Relaxed structures from a DFT study of these cases:
- an O vacancy near the interface of amorphous HfO2 on amorphous InGa3Zn2O8
- an O vacancy with added 2 F near the interface of amorphous HfO2 on amorphous InGa3Zn2O8

They can include metastable forms and reference structures, such as a clean host or a free molecule. Learned potentials proposed many of the starting structures, and made any amorphous part.

A periodic cell (F2Ga30Hf40In10O159Zn20), relaxed in r2SCAN:
261
Lattice="11 0 0 0 11 0 0 0 25.96" pbc="T T T"
O 6.28 8.416 0.025
Ga 0.867 4.852 0.202
O 0.625 1.328 0.359
Ga 1.817 9.354 0.548
O 4.516 5.75 0.74
O 4.264 10.984 0.658
O 0.534 8.058 0.829
O 3.447 8.456 0.916
Zn 4.774 1.881 0.986
O 10.281 5.836 0.952
In 9.733 2.436 1.08
O 7.713 9.959 1.342
Zn 7.292 0.854 1.716
O 1.838 5.51 1.688
O 7.181 5.866 1.719
Zn 7.089 7.972 1.791
In 9.803 9.809 1.826
O 1.054 10.369 1.93
Ga 1.408 1.293 2.111
O 6.237 2.605 2.136
Zn 5.731 4.558 2.09
Ga 4.503 9.763 2.084
O 3.163 2.019 2.167
Ga 0.518 6.779 2.277
O 9.044 7.774 2.333
O 0.602 3.035 2.364
O 9.363 0.86 2.46
O 8.905 3.724 2.541
Ga 8.904 5.609 2.526
In 3.477 6.75 2.474
Zn 2.64 3.829 2.694
O 5.238 8.068 2.851
O 5.772 0.048 2.955
O 1.719 7.86 3.162
O 4.256 4.862 3.368
O 3.361 10.155 3.483
Zn 7.584 2.845 3.62
O 10.601 5.796 3.562
Zn 4.058 1.002 3.696
Ga 1.518 9.669 3.728
Ga 0.177 4.065 3.873
O 10.326 9.634 3.976
O 1.2 0.754 4.054
O 8.189 6.041 4.289
Ga 6.762 10.636 4.427
In 10.113 0.786 4.493
In 9.082 7.94 4.487
O 1.907 4.254 4.562
Ga 5.477 7.861 4.694
O 7.121 8.875 4.67
O 3.481 6.851 4.839
O 8.04 0.956 4.899
O 10.239 2.95 4.995
O 6.622 3.539 5.082
O 3.689 1.99 5.242
Ga 3.489 5.006 5.161
Ga 7.226 5.17 5.541
O 1.64 9.311 5.588
O 5.909 6.418 5.705
O 5.872 0.242 5.918
In 1.93 1.236 6.021
Ga 2.759 7.986 6.072
Zn 5.091 2.87 6.152
O 4.577 8.65 6.296
O 10.864 0.332 6.534
O 9.731 7.904 6.458
Ga 7.491 1.06 6.732
Zn 0.04 9.306 6.684
Ga 10.456 3.374 6.763
O 4.131 4.512 6.837
Ga 4.766 10.336 7.05
O 10.54 5.134 7.2
O 1.082 2.678 7.29
O 7.933 5.156 7.27
O 3.088 0.023 7.382
Zn 5.639 7.205 7.402
O 6.343 2.282 7.543
O 9.114 2.285 7.534
Ga 9.145 6.572 7.591
O 2.075 7.342 7.647
O 8.384 10.721 7.722
Ga 9.982 0.607 8.198
Zn 0.93 5.836 8.222
O 7.395 7.575 8.243
O 5.874 10.286 8.486
In 7.726 3.547 8.641
O 0.475 9.81 8.614
Ga 4.221 4.638 8.783
Ga 7.511 9.375 8.801
O 4.59 6.578 8.907
Ga 2.274 10.375 8.916
Zn 1.708 2.68 9.033
Zn 5.539 1.372 9.067
O 3.747 2.884 9.13
O 10.249 6.847 9.154
Ga 2.841 7.351 9.396
O 3.497 9.105 9.49
O 2.359 5.447 9.571
O 6.079 4.53 9.719
O 1.894 0.815 9.942
O 9.98 1.012 10.012
O 7.201 1.894 10.021
Ga 10.789 8.708 9.975
O 9.001 9.239 10.008
In 6.414 6.624 10.153
O 4.58 0.538 10.418
O 8.88 4.139 10.385
O 6.49 8.868 10.519
Ga 9.59 5.842 10.613
O 1.364 7.818 10.569
Ga 4.855 9.78 10.673
O 1.105 3.176 10.777
Ga 8.399 0.919 11.017
In 3.37 2.015 11.113
Zn 0.522 0.488 11.215
O 8.215 6.843 11.184
Zn 7.166 3.41 11.381
Ga 1.815 4.845 11.382
O 3.515 4.048 11.692
O 10.977 5.361 11.684
Ga 8.07 8.765 11.659
O 0.123 9.628 11.793
O 5.256 6.649 11.88
In 10.276 3.152 12.08
O 8.315 10.579 12.244
O 8.338 2.183 12.442
O 4.402 9.293 12.367
Ga 4.622 5.146 12.534
Ga 1.136 8.118 12.472
F 5.952 0.939 12.641
O 2.11 6.384 12.789
O 2.893 1.09 12.877
O 0.044 1.326 12.924
F 6.055 3.943 12.933
Zn 5.706 8.098 13.188
O 1.202 3.777 13.39
O 10.588 7.481 13.395
O 7.593 8.252 13.358
Zn 10.088 10.479 13.363
Zn 3.464 10.341 13.577
O 9.56 4.333 13.736
Hf 0.168 5.574 13.849
Hf 7.27 0.972 14.119
Hf 1.703 2.037 14.143
O 2.093 8.704 14.05
O 4.232 5.33 14.31
Zn 8.971 7.632 14.547
Hf 3.101 7.015 14.684
O 8.67 10.761 14.85
O 4.891 7.944 14.952
O 0.161 10.521 15.039
O 5.698 2.041 15.094
O 6.009 10.553 15.241
O 8.514 2.256 15.3
O 1.582 5.777 15.324
Hf 5.112 3.889 15.408
O 2.959 10.945 15.371
O 3.095 2.939 15.507
O 6.906 4.933 15.639
O 9.96 5.99 15.593
Hf 8.799 4.236 15.68
O 0.639 1.904 15.856
Hf 9.868 0.855 16.076
Hf 1.45 9.503 16.113
O 7.96 7.904 16.177
Hf 4.642 0.632 16.325
Hf 6.147 8.807 16.373
O 2.638 7.752 16.577
O 10.907 8.123 16.772
O 10.901 4.068 16.95
Hf 0.553 6.191 17.03
Hf 1.799 3.012 17.196
O 5.09 4.117 17.325
O 4.687 9.835 17.498
O 5.427 7.266 17.609
O 9.943 10.425 17.551
O 5.982 1.226 17.746
O 8.363 4.361 17.672
Hf 9.05 8.537 17.81
O 3.447 1.821 17.89
O 9.485 1.877 17.878
Hf 6.738 5.639 17.897
O 2.04 10.172 17.869
O 2.084 4.886 17.988
O 7.311 9.657 18.008
Hf 3.599 8.134 18.4
O 0.987 1.824 18.678
O 8.136 6.873 18.731
Hf 10.001 3.683 18.827
Hf 5.22 2.814 18.92
O 10.684 5.795 18.867
O 1.63 7.586 19.03
Hf 10.123 0.514 19.246
Hf 2.64 0.502 19.349
Hf 6.522 0.047 19.361
O 6.09 4.747 19.547
O 3.802 6.462 19.649
O 10.071 8.427 19.591
O 6.933 2.122 19.882
Hf 1.752 5.679 19.902
O 4.629 0.968 20.034
O 3.384 9.475 20.021
O 8.807 4.545 20.216
O 0.774 10.776 20.206
O 8.429 10.845 20.172
O 0.686 3.971 20.303
Hf 9.418 6.494 20.446
O 9.821 2.147 20.478
O 4.112 3.464 20.478
Hf 0.869 8.776 20.552
O 6.179 9.806 20.998
O 2.338 1.624 21.158
Hf 4.705 5.355 21.202
Hf 7.619 3.324 21.331
O 0.366 6.788 21.286
O 8.053 7.701 21.357
Hf 0.541 2.375 21.508
O 2.633 5.611 21.738
Hf 4.372 9.07 21.852
Hf 8.14 9.642 21.859
O 5.288 7.211 22.013
O 10.281 9.469 21.98
Hf 4.175 2.034 22.051
O 6.597 4.925 22.05
O 2.288 8.448 22.098
O 6.196 2.172 22.532
O 9.098 5.676 22.45
O 4.199 10.976 22.527
O 4.208 4.005 22.931
O 8.677 2.835 22.985
Hf 7.232 6.686 22.964
O 0.451 3.516 23.131
Hf 1.633 6.777 23.078
O 0.42 0.964 23.225
O 7.231 8.717 23.533
O 8.692 10.781 23.523
Hf 10.693 10.179 23.781
Hf 9.63 4.412 23.913
O 3.159 1.724 24.036
O 0.345 8.216 23.98
O 4.274 8.93 24.01
Hf 7.088 2.209 24.418
O 3.101 6.38 24.409
O 0.316 5.802 24.517
O 5.797 5.988 24.485
Hf 3.913 10.863 24.56
O 6.058 0.316 24.691
Hf 1.252 2.202 24.652
O 8.505 6.53 24.727
Hf 4.132 4.502 24.818
O 1.903 10.285 24.94
O 8.027 3.915 25.123
Hf 7.505 9.986 25.175
O 5.411 3.013 25.416
Hf 10.2 7.364 25.402
Hf 4.636 7.475 25.365
O 10.673 3.504 25.532
O 2.324 3.834 25.484
O 9.616 9.419 25.526
Zn 7.193 5.487 25.823
O 8.2 1.255 25.884

A periodic cell (F2Ga30Hf40In10O159Zn20), relaxed in r2SCAN:
261
Lattice="11 0 0 0 11 0 0 0 25.96" pbc="T T T"
O 6.264 8.404 0.021
Ga 0.856 4.856 0.19
O 0.625 1.341 0.377
Ga 1.8 9.36 0.544
O 4.508 5.742 0.736
O 4.263 10.982 0.662
O 0.49 8.086 0.848
O 3.427 8.447 0.919
Zn 4.766 1.881 0.98
O 10.267 5.839 0.951
In 9.744 2.432 1.096
O 7.697 9.959 1.323
Zn 7.287 0.85 1.709
O 1.821 5.514 1.68
O 7.167 5.847 1.71
Zn 7.069 7.961 1.786
In 9.783 9.797 1.822
O 1.041 10.373 1.93
Ga 1.401 1.291 2.127
O 6.222 2.6 2.133
Zn 5.703 4.554 2.069
Ga 4.489 9.754 2.086
O 3.154 2.019 2.173
Ga 0.497 6.772 2.276
O 9.008 7.761 2.346
O 0.591 3.033 2.387
O 9.341 0.85 2.471
Ga 8.881 5.607 2.533
In 3.461 6.747 2.473
O 8.9 3.719 2.551
Zn 2.609 3.831 2.695
O 5.225 8.055 2.864
O 5.763 0.033 2.962
O 1.696 7.848 3.174
O 4.236 4.855 3.367
O 3.338 10.146 3.478
Zn 7.559 2.854 3.611
O 10.577 5.792 3.568
Zn 4.053 0.991 3.689
Ga 1.488 9.664 3.716
Ga 0.145 4.056 3.899
O 10.309 9.615 3.971
O 1.163 0.74 4.059
O 8.156 6.023 4.305
Ga 6.742 10.607 4.436
In 10.079 0.762 4.509
In 9.077 7.915 4.502
O 1.883 4.265 4.568
Ga 5.479 7.832 4.71
O 7.112 8.848 4.686
O 3.464 6.844 4.845
O 8.016 0.915 4.935
O 10.224 2.917 5.017
O 6.605 3.513 5.089
Ga 3.477 4.994 5.158
O 3.666 1.94 5.254
Ga 7.206 5.142 5.565
O 1.622 9.35 5.586
O 5.875 6.385 5.731
O 5.835 0.199 5.928
In 1.905 1.172 6.014
Ga 2.754 8.022 6.038
Zn 5.075 2.823 6.147
O 4.566 8.63 6.316
O 9.738 7.871 6.473
O 10.813 0.286 6.579
Zn 0.033 9.28 6.722
Ga 7.432 1.017 6.753
Ga 10.45 3.324 6.795
O 4.103 4.46 6.83
O 10.446 5.11 7.139
Ga 4.734 10.315 7.076
O 1.093 2.633 7.277
O 7.872 5.139 7.31
Zn 5.607 7.151 7.443
O 3.048 10.988 7.431
O 6.303 2.244 7.558
O 9.094 2.265 7.578
Ga 9.055 6.583 7.62
O 2.013 7.441 7.62
O 8.315 10.677 7.759
Zn 0.886 5.89 7.955
Ga 9.894 0.583 8.22
O 7.372 7.575 8.226
O 5.811 10.288 8.534
In 7.689 3.525 8.683
O 0.432 9.77 8.696
Ga 4.197 4.558 8.753
Ga 7.444 9.338 8.849
O 4.499 6.539 8.924
Zn 1.803 2.432 8.996
Ga 2.23 10.306 8.952
Zn 5.499 1.335 9.129
O 3.766 2.777 9.177
O 10.188 6.842 9.177
O 2.222 5.384 9.31
Ga 2.774 7.311 9.37
O 5.997 4.512 9.634
O 3.456 9.066 9.551
O 7.156 1.943 10.028
Ga 10.729 8.645 10.037
O 2.016 0.737 10.055
O 9.852 0.883 10.053
O 8.936 9.242 10.129
In 6.298 6.524 10.245
O 0.649 3.055 10.46
O 8.772 4.15 10.49
O 6.398 8.734 10.504
O 1.348 7.755 10.628
O 4.825 0.499 10.697
Ga 9.528 5.84 10.652
Ga 4.81 9.704 10.738
Ga 1.501 4.604 10.878
Ga 8.25 0.881 11.023
Zn 0.477 0.502 11.139
O 8.133 6.821 11.194
In 3.557 1.988 11.282
Zn 6.949 3.444 11.503
O 3.176 4.123 11.455
O 0.009 5.377 11.659
Ga 7.942 8.749 11.698
O 5.112 6.518 11.938
O 0.127 9.604 11.861
In 10.091 3.123 12.044
F 5.235 2.826 12.237
O 7.726 10.624 12.245
O 8.187 2.115 12.488
Ga 3.856 5.384 12.519
Ga 1.183 8.086 12.533
O 4.439 9.209 12.451
O 10.898 1.301 12.816
O 2.818 0.928 12.918
O 2.289 6.436 12.948
F 6.785 4.487 13.226
Zn 5.715 7.917 13.227
O 1.256 3.664 13.308
O 10.668 7.372 13.398
O 7.611 8.183 13.402
Zn 10.323 10.417 13.444
Zn 3.494 10.229 13.681
O 9.717 4.238 13.807
Hf 0.33 5.478 13.846
Hf 7.399 0.857 14.1
Hf 1.527 1.898 14.089
O 2.086 8.663 14.175
O 4.26 5.255 14.337
Zn 8.945 7.401 14.549
O 5.767 2.131 14.747
O 8.91 10.72 14.75
Hf 3.194 7.024 14.857
Hf 5.759 4.121 15.006
O 4.965 7.958 15.023
O 0.536 10.859 15.016
O 8.473 2.189 15.33
O 6.088 10.671 15.259
O 1.685 5.668 15.398
O 3 2.462 15.477
O 10.095 5.976 15.587
O 3.296 10.63 15.563
O 7.336 5.167 15.671
O 0.383 2.242 15.76
Hf 9.122 4.14 15.819
Hf 9.938 0.898 16.106
Hf 4.587 1.076 16.104
O 7.968 7.942 16.17
Hf 1.511 9.539 16.197
Hf 6.195 8.934 16.456
O 2.672 7.742 16.684
O 10.986 8.129 16.706
O 5.4 4.015 16.985
Hf 1.822 3.043 17.131
O 10.941 4.159 17.062
Hf 0.668 6.226 17.081
O 10.232 10.418 17.479
O 5.936 1.262 17.607
O 5.489 7.25 17.574
O 8.443 4.298 17.738
Hf 9.156 8.546 17.744
Hf 6.86 5.692 17.796
O 9.5 1.845 17.892
O 3.495 1.947 17.885
O 7.549 9.805 17.883
O 2.182 10.149 17.923
O 2.173 4.874 18.022
O 4.987 9.755 17.982
Hf 3.689 8.15 18.483
O 1.046 1.843 18.554
O 8.258 6.9 18.681
Hf 5.281 2.907 18.78
Hf 10.053 3.671 18.909
O 10.752 5.809 18.915
O 1.655 7.576 19.037
Hf 6.403 10.996 19.225
Hf 10.062 0.434 19.257
Hf 2.671 0.568 19.322
O 6.067 4.818 19.404
O 10.133 8.507 19.558
O 3.837 6.503 19.684
O 6.912 2.144 19.787
Hf 1.774 5.669 19.929
O 4.626 0.981 19.992
O 3.259 9.475 20.126
O 8.355 10.85 20.143
O 0.774 10.845 20.192
O 0.719 3.942 20.337
O 8.86 4.561 20.279
O 4.193 3.479 20.426
O 9.859 2.108 20.453
Hf 9.463 6.538 20.456
Hf 0.965 8.824 20.546
O 6.138 9.786 20.937
O 2.364 1.652 21.143
Hf 4.74 5.356 21.175
Hf 7.612 3.284 21.285
O 0.397 6.828 21.286
O 8.052 7.717 21.326
Hf 0.551 2.319 21.53
O 2.656 5.62 21.75
Hf 8.094 9.662 21.817
Hf 4.374 9.078 21.88
O 10.268 9.504 21.948
Hf 4.214 2.042 21.996
O 6.637 4.928 21.975
O 5.294 7.208 22.022
O 2.282 8.466 22.171
O 6.231 2.16 22.503
O 9.13 5.748 22.493
O 4.231 10.995 22.529
O 8.71 2.822 22.927
O 4.24 3.994 22.9
Hf 7.229 6.702 22.954
O 0.477 3.497 23.131
Hf 1.625 6.785 23.084
O 0.422 0.955 23.231
O 7.17 8.737 23.49
O 8.658 10.784 23.504
Hf 10.658 10.174 23.759
Hf 9.659 4.385 23.862
O 3.165 1.738 24.029
O 0.32 8.221 23.979
O 4.268 8.942 24.027
Hf 7.106 2.212 24.404
O 3.091 6.37 24.414
O 0.301 5.804 24.515
O 5.782 5.976 24.466
Hf 3.915 10.882 24.561
O 6.064 0.329 24.704
Hf 1.265 2.193 24.666
Hf 4.135 4.488 24.79
O 8.442 6.64 24.756
O 1.907 10.305 24.948
O 8.017 3.958 25.033
Hf 7.485 9.964 25.154
O 5.421 3.013 25.405
Hf 10.178 7.365 25.4
Hf 4.619 7.463 25.361
O 10.662 3.505 25.526
O 2.321 3.837 25.478
O 9.591 9.43 25.511
Zn 7.194 5.5 25.807
O 8.21 1.301 25.888

A periodic cell (F2Ga30Hf40In10O159Zn20), relaxed in r2SCAN:
261
Lattice="11 0 0 0 11 0 0 0 25.96" pbc="T T T"
O 6.268 8.424 0.028
Ga 0.859 4.868 0.183
O 0.643 1.343 0.365
Ga 1.81 9.364 0.542
O 4.517 5.753 0.729
O 4.259 10.977 0.657
O 10.276 5.845 0.948
O 0.493 8.094 0.85
O 3.433 8.448 0.915
Zn 4.78 1.873 0.979
In 9.765 2.422 1.091
O 7.721 9.958 1.33
Zn 7.304 0.845 1.706
O 1.828 5.504 1.677
O 7.178 5.84 1.714
Zn 7.08 7.958 1.789
In 9.808 9.787 1.827
O 1.063 10.369 1.935
Ga 1.42 1.274 2.126
O 6.247 2.582 2.123
Zn 5.73 4.538 2.09
Ga 4.496 9.741 2.079
O 3.171 2.006 2.171
Ga 0.511 6.768 2.276
O 9.021 7.757 2.341
O 0.608 3.01 2.39
O 9.375 0.84 2.466
O 8.922 3.707 2.547
Ga 8.899 5.595 2.524
In 3.475 6.727 2.474
Zn 2.622 3.815 2.694
O 5.773 0.016 2.943
O 5.231 8.036 2.864
O 1.721 7.837 3.162
O 4.25 4.831 3.362
O 3.361 10.128 3.484
Zn 7.597 2.812 3.605
O 10.598 5.776 3.562
Zn 4.064 0.973 3.687
Ga 1.521 9.639 3.739
Ga 0.167 4.042 3.898
O 10.34 9.595 3.973
O 1.203 0.708 4.073
O 8.182 6.012 4.291
Ga 6.757 10.576 4.408
In 10.116 0.746 4.505
In 9.093 7.903 4.499
O 1.903 4.232 4.57
Ga 5.48 7.797 4.71
O 7.12 8.818 4.676
O 8.037 0.89 4.899
O 3.468 6.799 4.852
O 10.26 2.901 5.023
O 6.612 3.504 5.046
Ga 3.493 4.957 5.171
O 3.686 1.927 5.25
Ga 7.234 5.118 5.539
O 1.662 9.27 5.61
O 5.891 6.342 5.719
O 5.855 0.164 5.903
In 1.948 1.133 6.038
Zn 5.105 2.814 6.116
Ga 2.762 7.925 6.101
O 4.583 8.565 6.322
O 10.867 0.253 6.549
O 9.767 7.835 6.463
Ga 7.464 0.958 6.723
Zn 0.064 9.24 6.721
Ga 10.514 3.288 6.801
O 4.117 4.421 6.855
Ga 4.782 10.248 7.061
O 10.544 5.057 7.207
O 1.136 2.575 7.324
O 7.947 5.081 7.26
Zn 5.655 7.106 7.44
O 3.117 10.955 7.438
O 6.355 2.223 7.503
O 9.135 2.224 7.544
Ga 9.146 6.512 7.6
O 2.083 7.269 7.679
O 8.384 10.627 7.692
Ga 9.947 0.553 8.177
Zn 0.947 5.743 8.198
O 7.432 7.481 8.219
O 5.911 10.189 8.472
In 7.747 3.484 8.634
O 0.521 9.727 8.659
Ga 4.221 4.528 8.793
Ga 7.527 9.266 8.781
O 4.581 6.468 8.933
Zn 5.48 1.345 9.014
Ga 2.319 10.271 8.974
Zn 1.863 2.412 9.053
O 3.826 2.761 9.238
O 10.276 6.796 9.163
Ga 2.834 7.236 9.439
O 3.525 8.977 9.522
O 2.347 5.309 9.559
O 6.074 4.438 9.712
O 9.89 0.867 9.993
O 7.136 1.882 9.982
Ga 10.793 8.631 10.001
O 8.992 9.149 10.033
O 2.032 0.687 10.068
In 6.36 6.481 10.251
O 4.665 0.384 10.388
O 8.854 4.109 10.407
O 0.768 3.003 10.545
O 6.471 8.684 10.49
Ga 9.621 5.793 10.623
O 1.392 7.778 10.649
Ga 4.881 9.631 10.686
Ga 8.295 0.881 10.969
Zn 0.495 0.477 11.129
Ga 1.677 4.438 11.203
O 8.206 6.742 11.193
In 3.667 1.818 11.371
Zn 6.987 3.38 11.374
Ga 8.031 8.659 11.642
O 3.442 3.917 11.691
O 0.074 5.343 11.65
O 0.058 9.587 11.831
O 5.141 6.576 11.934
In 10.111 3.129 12.03
O 8.009 10.542 12.17
O 8.216 2.148 12.408
O 4.53 9.306 12.438
Ga 1.134 8.106 12.524
F 5.726 1.338 12.566
Ga 4.018 5.361 12.609
O 10.82 1.244 12.776
O 2.342 6.359 12.927
O 2.732 0.906 12.955
F 6.106 4.116 12.96
O 1.211 3.641 13.216
Zn 5.741 7.987 13.232
Zn 9.881 10.473 13.169
O 10.654 7.345 13.373
O 7.648 8.153 13.371
O 9.638 4.318 13.746
Zn 3.488 10.217 13.675
Hf 0.304 5.489 13.829
Hf 7.144 0.991 14.065
Hf 1.369 1.834 14.105
O 2.04 8.677 14.122
O 4.283 5.327 14.456
Zn 8.863 7.29 14.583
O 8.752 10.827 14.693
Hf 3.154 7.053 14.849
O 5.544 2.186 14.926
O 4.921 8.014 15.002
O 0.505 0.053 15.135
Hf 5.751 4.155 15.121
O 8.228 2.267 15.297
O 5.996 10.718 15.275
O 1.656 5.679 15.398
O 10.98 2.502 15.544
O 7.37 5.17 15.525
O 2.758 2.345 15.553
O 10.091 5.97 15.59
O 3.237 10.565 15.556
Hf 9.2 4.067 15.795
Hf 9.78 0.936 16.029
Hf 4.476 1.019 16.208
O 7.902 7.938 16.196
Hf 1.442 9.609 16.186
Hf 6.138 8.976 16.451
O 2.6 7.767 16.675
O 10.925 8.174 16.698
O 5.381 4.15 17.059
O 10.949 4.213 17.129
Hf 0.656 6.293 17.078
Hf 1.735 3.095 17.16
O 10.115 10.474 17.445
O 5.896 1.327 17.641
O 5.439 7.326 17.587
O 8.421 4.396 17.677
Hf 9.103 8.593 17.749
O 9.421 1.931 17.842
Hf 6.849 5.763 17.801
O 3.45 2.025 17.942
O 7.468 9.831 17.889
O 4.886 9.866 17.909
O 2.108 10.191 17.921
O 2.181 4.908 18.035
O 0.957 1.819 18.489
Hf 3.636 8.206 18.466
O 8.219 6.961 18.713
Hf 5.256 2.972 18.803
Hf 9.984 3.738 18.912
O 10.725 5.868 18.918
O 1.622 7.618 19.03
Hf 6.391 0.063 19.238
Hf 10.053 0.519 19.195
Hf 2.648 0.591 19.344
O 6.055 4.905 19.418
O 10.11 8.55 19.55
O 3.809 6.581 19.704
O 6.891 2.201 19.801
Hf 1.75 5.708 19.926
O 4.606 1.02 20.015
O 3.23 9.54 20.111
O 8.357 10.898 20.123
O 0.733 10.901 20.197
O 0.69 3.966 20.305
O 8.798 4.626 20.262
O 9.814 2.171 20.433
O 4.19 3.528 20.446
Hf 9.447 6.587 20.459
Hf 0.926 8.87 20.545
O 6.128 9.826 20.931
O 2.336 1.711 21.123
Hf 4.727 5.411 21.178
Hf 7.598 3.326 21.307
O 0.382 6.868 21.288
O 8.042 7.76 21.335
Hf 0.511 2.353 21.523
O 2.635 5.639 21.745
Hf 8.091 9.706 21.809
Hf 4.357 9.109 21.871
Hf 4.197 2.078 22.004
O 6.618 4.964 21.991
O 5.291 7.25 22.032
O 10.262 9.52 21.952
O 2.276 8.495 22.154
O 4.212 0.021 22.524
O 6.216 2.191 22.512
O 9.121 5.767 22.485
O 8.704 2.851 22.933
O 4.229 4.028 22.909
Hf 7.229 6.734 22.959
O 0.456 3.525 23.121
Hf 1.624 6.813 23.081
O 0.418 0.976 23.22
O 7.189 8.765 23.499
O 8.66 10.816 23.499
Hf 10.658 10.194 23.761
Hf 9.644 4.421 23.877
O 3.157 1.756 24.023
O 0.318 8.239 23.978
O 4.274 8.965 24.017
Hf 7.103 2.223 24.41
O 3.091 6.396 24.411
O 0.302 5.822 24.512
O 5.787 6.001 24.466
Hf 3.909 10.899 24.559
O 6.06 0.344 24.704
Hf 1.259 2.214 24.654
Hf 4.136 4.509 24.8
O 8.454 6.626 24.754
O 1.907 10.305 24.941
O 8.013 3.962 25.05
Hf 7.492 9.988 25.161
O 5.417 3.023 25.407
Hf 10.181 7.381 25.401
Hf 4.623 7.486 25.356
O 10.662 3.515 25.523
O 2.319 3.853 25.466
O 9.595 9.442 25.503
Zn 7.181 5.508 25.81
O 8.217 1.294 25.881
